Relaxed structures: P21/c As2Se3(010) on Imma Zn2SnO4(010) [spinel (110)]

2 cells of As2Se3(010) on 2 of Zn2SnO4(010), with [100] along [001]; the film is strained by +0.7% and −1.4% in the plane and +0.5% along its normal. The learned potential PET-MAD placed the film on the substrate, for up to three pairs of terminations. DFT then relaxed up to 6 Å on each side of the interface, with the rest of the substrate held and the rest of the film rigid, and the same atoms of each slab alone.

The strained slab of P21/c As2Se3(010) alone (40 As and 60 Se atoms), relaxed in r2SCAN+rVV10:
100
Lattice="0 8.6596 0 -11.9688 0 0 0 0 38.4" pbc="T T F"
Se -5.453 0.316 7.592
Se -5.453 4.646 7.593
Se -10.709 0.335 7.778
Se -10.71 4.665 7.779
As -3.758 1.837 8.407
As -3.758 6.167 8.406
As -0.437 1.865 8.587
As -0.438 6.196 8.586
Se -8.103 2.615 8.656
Se -8.102 6.945 8.655
Se -2.125 0.443 9.602
Se -2.125 4.773 9.601
As -6.43 4.047 9.697
As -6.429 8.377 9.697
As -9.708 4 9.839
As -9.708 8.33 9.839
Se -4.752 2.492 10.474
Se -4.751 6.822 10.473
Se -11.427 2.486 10.686
Se -11.427 6.816 10.685
Se -7.845 2.078 12.572
Se -7.845 6.408 12.572
Se -2.484 2.046 12.875
Se -2.484 6.375 12.875
As -9.525 0.534 13.44
As -9.525 4.864 13.44
As -0.84 0.483 13.681
Se -5.125 4.096 13.677
As -0.84 4.813 13.681
Se -5.125 8.425 13.677
Se -11.109 1.917 14.686
As -6.821 2.658 14.68
Se -11.109 6.246 14.686
As -6.821 6.988 14.68
As -3.542 2.704 14.921
As -3.542 7.034 14.921
Se -8.464 4.216 15.489
Se -8.464 8.546 15.489
Se -1.857 4.241 15.794
Se -1.857 8.571 15.794
Se -5.464 0.096 17.589
Se -5.464 4.426 17.589
Se -10.824 0.134 17.888
Se -10.824 4.464 17.888
As -3.786 1.642 18.454
As -3.786 5.972 18.454
As -0.505 1.692 18.695
Se -8.185 2.421 18.692
As -0.505 6.022 18.695
Se -8.185 6.751 18.692
Se -2.201 0.254 19.702
As -6.485 3.853 19.7
Se -2.201 4.584 19.702
As -6.485 8.183 19.7
As -9.772 3.807 19.938
As -9.772 8.136 19.938
Se -4.836 2.296 20.506
Se -4.836 6.626 20.506
Se -11.453 2.265 20.807
Se -11.453 6.595 20.807
Se -7.845 2.078 22.607
Se -7.845 6.408 22.607
Se -2.484 2.046 22.91
Se -2.484 6.375 22.91
As -9.525 0.534 23.475
As -9.525 4.864 23.475
As -0.84 0.483 23.716
Se -5.125 4.096 23.712
As -0.84 4.813 23.716
Se -5.125 8.425 23.712
Se -11.109 1.917 24.722
As -6.821 2.658 24.715
Se -11.109 6.246 24.722
As -6.821 6.988 24.715
As -3.542 2.704 24.956
As -3.542 7.034 24.956
Se -8.464 4.216 25.524
Se -8.464 8.546 25.524
Se -1.857 4.241 25.829
Se -1.857 8.571 25.829
Se -5.409 0.296 27.709
Se -5.409 4.626 27.709
Se -10.736 0.312 27.913
Se -10.736 4.642 27.913
As -3.718 1.833 28.573
As -3.718 6.163 28.573
As -0.429 1.878 28.722
As -0.429 6.208 28.722
Se -8.097 2.59 28.833
Se -8.097 6.92 28.833
Se -2.113 0.429 29.738
Se -2.113 4.759 29.738
As -6.402 4.032 29.816
As -6.402 8.362 29.816
As -9.734 4.007 29.985
As -9.734 8.337 29.985
Se -4.735 2.474 30.637
Se -4.735 6.804 30.637
Se -11.405 2.454 30.82
Se -11.405 6.784 30.82

The interface (40 As, 128 O, 60 Se, 32 Sn and 64 Zn atoms), relaxed in r2SCAN+rVV10:
324
Lattice="0 8.6596 0 -11.9688 0 0 0 0 64" pbc="T T F"
O -11.963 2.157 7.614
O -8.974 2.173 7.609
O -5.979 2.157 7.614
O -2.989 2.173 7.609
O -8.975 6.004 7.704
O -2.99 6.004 7.704
O -11.964 6.984 7.707
O -5.98 6.984 7.707
Sn -8.976 4.059 7.85
Sn -2.991 4.059 7.85
Sn -11.966 0.271 7.851
Sn -5.982 0.271 7.851
Zn -10.467 6.497 9.09
Zn -7.476 6.492 9.088
Zn -4.483 6.497 9.09
Zn -1.492 6.492 9.088
O -10.53 0.024 9.327
O -7.42 0.022 9.325
O -4.546 0.024 9.327
O -1.435 0.022 9.325
Zn -8.974 1.258 9.343
Zn -2.99 1.258 9.343
Zn -5.984 3.07 9.346
Zn 0.001 3.07 9.346
O -10.412 4.306 9.325
O -7.54 4.306 9.326
O -4.428 4.306 9.325
O -1.555 4.306 9.326
O -8.978 6.412 10.642
O -2.993 6.412 10.642
O -5.986 6.577 10.642
O -0.001 6.577 10.642
Sn -8.976 4.396 10.866
Sn -2.992 4.396 10.866
Sn -5.984 8.593 10.866
Sn 0 8.593 10.866
O -5.984 1.984 10.981
O 0 1.984 10.981
O -8.976 2.345 10.978
O -2.991 2.345 10.978
Zn -10.47 2.163 12.396
Zn -7.478 2.166 12.397
Zn -4.486 2.163 12.396
Zn -1.494 2.166 12.397
O -10.379 4.351 12.406
O -7.573 4.352 12.407
O -4.394 4.351 12.406
O -1.589 4.352 12.407
Zn -5.984 5.582 12.366
Zn 0.001 5.582 12.366
Zn -8.976 7.408 12.366
Zn -2.992 7.408 12.366
O -10.567 8.638 12.406
O -7.386 8.639 12.406
O -4.582 8.638 12.406
O -1.402 8.639 12.406
O -5.984 2.038 13.849
O 0 2.038 13.849
O -8.977 2.292 13.849
O -2.992 2.292 13.849
Sn -5.984 0 13.954
Sn 0 0 13.954
Sn -8.977 4.33 13.954
Sn -2.992 4.33 13.954
O -8.977 6.368 14.06
O -2.992 6.368 14.06
O -5.984 6.622 14.06
O 0 6.622 14.06
Zn -8.977 1.222 15.513
Zn -2.992 1.222 15.513
Zn -5.984 3.108 15.513
Zn 0 3.108 15.513
O -10.376 4.335 15.513
O -7.577 4.335 15.513
O -4.391 4.335 15.513
O -1.593 4.335 15.513
Zn -10.473 6.495 15.513
Zn -7.481 6.495 15.513
Zn -4.488 6.495 15.513
Zn -1.496 6.495 15.513
O -10.57 8.654 15.513
O -7.384 8.654 15.513
O -4.585 8.654 15.513
O -1.399 8.654 15.513
O -8.977 6.368 16.967
O -2.992 6.368 16.967
O -5.984 6.622 16.967
O 0 6.622 16.967
Sn -5.984 0 17.072
Sn 0 0 17.072
Sn -8.977 4.33 17.072
Sn -2.992 4.33 17.072
O -5.984 2.038 17.178
O 0 2.038 17.178
O -8.977 2.292 17.178
O -2.992 2.292 17.178
O -10.57 0.006 18.631
O -7.384 0.006 18.631
O -4.585 0.006 18.631
O -1.399 0.006 18.631
Zn -10.473 2.165 18.631
Zn -7.481 2.165 18.631
Zn -4.488 2.165 18.631
Zn -1.496 2.165 18.631
O -10.376 4.324 18.631
O -7.577 4.324 18.631
O -4.391 4.324 18.631
O -1.593 4.324 18.631
Zn -5.984 5.552 18.631
Zn 0 5.552 18.631
Zn -8.977 7.438 18.631
Zn -2.992 7.438 18.631
O -5.984 2.038 20.085
O 0 2.038 20.085
O -8.977 2.292 20.085
O -2.992 2.292 20.085
Sn -5.984 0 20.19
Sn 0 0 20.19
Sn -8.977 4.33 20.19
Sn -2.992 4.33 20.19
O -8.977 6.368 20.296
O -2.992 6.368 20.296
O -5.984 6.622 20.296
O 0 6.622 20.296
Zn -8.977 1.222 21.749
Zn -2.992 1.222 21.749
Zn -5.984 3.108 21.749
Zn 0 3.108 21.749
O -10.376 4.335 21.749
O -7.577 4.335 21.749
O -4.391 4.335 21.749
O -1.593 4.335 21.749
Zn -10.473 6.495 21.749
Zn -7.481 6.495 21.749
Zn -4.488 6.495 21.749
Zn -1.496 6.495 21.749
O -10.57 8.654 21.749
O -7.384 8.654 21.749
O -4.585 8.654 21.749
O -1.399 8.654 21.749
O -8.977 6.368 23.203
O -2.992 6.368 23.203
O -5.984 6.622 23.203
O 0 6.622 23.203
Sn -5.984 0 23.308
Sn 0 0 23.308
Sn -8.977 4.33 23.308
Sn -2.992 4.33 23.308
O -5.984 2.038 23.414
O 0 2.038 23.414
O -8.977 2.292 23.414
O -2.992 2.292 23.414
O -10.57 0.006 24.867
O -7.384 0.006 24.867
O -4.585 0.006 24.867
O -1.399 0.006 24.867
Zn -10.473 2.165 24.867
Zn -7.481 2.165 24.867
Zn -4.488 2.165 24.867
Zn -1.496 2.165 24.867
O -10.376 4.324 24.867
O -7.577 4.324 24.867
O -4.391 4.324 24.867
O -1.593 4.324 24.867
Zn -5.984 5.552 24.867
Zn 0 5.552 24.867
Zn -8.977 7.438 24.867
Zn -2.992 7.438 24.867
O -5.985 2.035 26.304
O 0.001 2.035 26.304
O -8.975 2.295 26.301
O -2.994 2.298 26.306
Sn -5.985 0.002 26.435
Sn -0.002 0 26.435
Sn -8.976 4.328 26.434
Sn -2.992 4.332 26.438
O -8.977 6.367 26.51
O -2.992 6.373 26.516
O -5.981 6.622 26.514
O -0.003 6.619 26.514
Zn -8.991 1.167 27.898
Zn -2.992 1.173 27.916
Zn -5.968 3.164 27.905
Zn -0.005 3.168 27.909
Zn -10.485 6.484 27.938
Zn -7.476 6.49 27.919
Zn -4.478 6.504 27.949
Zn -1.501 6.497 27.947
O -10.361 4.371 27.982
O -7.58 4.368 27.991
O -4.381 4.39 27.986
O -1.603 4.383 27.989
O -10.581 8.605 27.983
O -7.382 8.616 27.994
O -4.598 8.616 27.984
O -1.397 8.613 27.981
O -8.959 6.37 29.413
O -6.005 6.614 29.436
O -0.007 6.605 29.442
O -5.99 2.039 29.508
O -0.001 2.033 29.5
O -8.972 2.283 29.512
O -2.996 2.305 29.512
O -2.992 6.399 29.46
Sn -8.969 4.346 29.615
Sn -2.988 4.37 29.633
Sn -5.982 8.639 29.615
Sn -0.022 8.631 29.619
Zn -8.94 7.877 30.537
Zn -6.023 5.139 30.618
Zn -0.014 5.178 30.713
Zn -2.978 7.829 30.741
Zn -10.483 2.151 30.818
Zn -7.478 2.158 30.834
Zn -4.483 2.158 30.831
Zn -1.491 2.178 30.847
O -10.489 0.186 30.959
O -4.547 0.207 31
O -1.449 0.241 31.024
O -10.425 4.139 30.977
O -4.484 4.136 30.97
O -1.545 4.114 31.025
O -7.421 0.217 31.055
O -7.543 4.094 31.062
Se -11.262 7.029 33.172
Se -4.193 6.959 33.235
Se -11.261 2.759 33.298
Se -4.09 2.777 33.431
As -9.427 4.289 33.79
As -9.463 8.574 33.759
As -5.918 8.598 33.819
As -5.953 4.26 33.938
Se -1.713 0.609 34.378
Se -1.699 4.908 34.371
Se -7.707 2.786 34.746
Se -7.69 7.146 34.683
As -3.361 6.335 35.416
As 0 6.352 35.377
As -0.007 1.975 35.473
As -3.383 1.92 35.572
Se -10.206 0.428 35.975
Se -10.201 4.835 35.994
Se -5.183 0.401 36.087
Se -5.167 4.866 36.135
Se -1.319 0.103 38.118
Se -1.319 4.433 38.118
Se -7.927 0.071 38.422
Se -7.927 4.4 38.422
As -2.999 2.889 38.987
As -2.999 7.218 38.987
Se -10.568 2.121 39.224
As -6.282 2.838 39.228
Se -10.568 6.45 39.224
As -6.282 7.168 39.228
As -0.295 0.683 40.227
Se -4.583 4.271 40.233
As -0.295 5.013 40.227
Se -4.583 8.601 40.233
As -8.985 0.729 40.468
As -8.985 5.059 40.468
Se -1.938 2.241 41.035
Se -1.938 6.571 41.035
Se -7.3 2.266 41.34
Se -7.3 6.596 41.34
Se -10.907 2.451 43.136
Se -10.907 6.78 43.136
Se -4.298 2.489 43.435
Se -4.298 6.819 43.435
As -9.229 3.997 44.001
As -9.229 8.327 44.001
Se -1.659 0.446 44.239
As -5.947 4.047 44.242
Se -1.659 4.776 44.239
As -5.947 8.377 44.242
As -11.928 1.878 45.247
Se -7.644 2.609 45.249
As -11.928 6.208 45.247
Se -7.644 6.939 45.249
As -3.246 1.832 45.485
As -3.246 6.162 45.485
Se -10.279 0.322 46.053
Se -10.279 4.651 46.053
Se -4.927 0.29 46.354
Se -4.927 4.62 46.354
Se -1.319 0.103 48.154
Se -1.319 4.433 48.154
Se -7.927 0.071 48.457
Se -7.927 4.4 48.457
As -2.999 2.889 49.022
As -2.999 7.218 49.022
Se -10.568 2.121 49.259
As -6.282 2.838 49.263
Se -10.568 6.45 49.259
As -6.282 7.168 49.263
As -0.295 0.683 50.262
Se -4.583 4.271 50.269
As -0.295 5.013 50.262
Se -4.583 8.601 50.269
As -8.985 0.729 50.503
As -8.985 5.059 50.503
Se -1.938 2.241 51.071
Se -1.938 6.571 51.071
Se -7.3 2.266 51.376
Se -7.3 6.596 51.376
Se -10.852 2.651 53.255
Se -10.852 6.981 53.255
Se -4.21 2.667 53.46
Se -4.21 6.997 53.46
As -9.161 4.188 54.12
As -9.161 8.518 54.12
As -5.872 4.233 54.269
As -5.872 8.563 54.269
Se -1.571 0.615 54.38
Se -1.571 4.945 54.38
Se -7.555 2.784 55.285
Se -7.555 7.114 55.285
As -11.845 2.057 55.362
As -11.845 6.387 55.362
As -3.208 2.032 55.532
As -3.208 6.362 55.532
Se -10.178 0.499 56.184
Se -10.178 4.829 56.184
Se -4.879 0.479 56.367
Se -4.879 4.809 56.367
